Relaxed structures from a DFT study of the gas-phase protolysis In(CH3)3 + HCOOH → In(HCOO)(CH3)2 + CH4

They can include metastable forms and fragments. Learned potentials proposed many of the starting structures.

A free molecule (3 C, 7 H, 1 In and 2 O atoms, singlet), relaxed in ωB97X-D3(BJ):
13
pbc="F F F"
In -0.252 -0.158 0.082
C -1.946 1.101 -0.134
H -2.404 1.31 0.844
H -1.631 2.053 -0.587
H -2.707 0.637 -0.778
C 0.32 -2.117 0.664
H 0.003 -2.332 1.695
H 1.414 -2.205 0.604
H -0.132 -2.869 0.001
O 1.236 0.498 -1.482
C 1.858 1.16 -0.606
H 2.762 1.727 -0.902
O 1.479 1.195 0.598

The reactants' complex (4 C, 11 H, 1 In and 2 O atoms, singlet), relaxed in ωB97X-D3(BJ):
18
pbc="F F F"
In -0.148 -0.198 -0.691
C -2.146 -0.987 -0.785
H -2.773 -0.567 0.018
H -2.623 -0.736 -1.746
H -2.145 -2.083 -0.686
C 0.012 1.954 -0.271
H 1.009 2.311 0.042
H -0.752 2.371 0.409
H -0.175 2.438 -1.244
C 1.58 -1.106 -1.593
H 1.569 -2.198 -1.457
H 1.612 -0.903 -2.676
H 2.509 -0.712 -1.151
O 0.31 -0.98 1.56
C 0.521 -0.288 2.536
H 0.714 -0.717 3.536
O 0.551 1.029 2.553
H 0.375 1.371 1.645
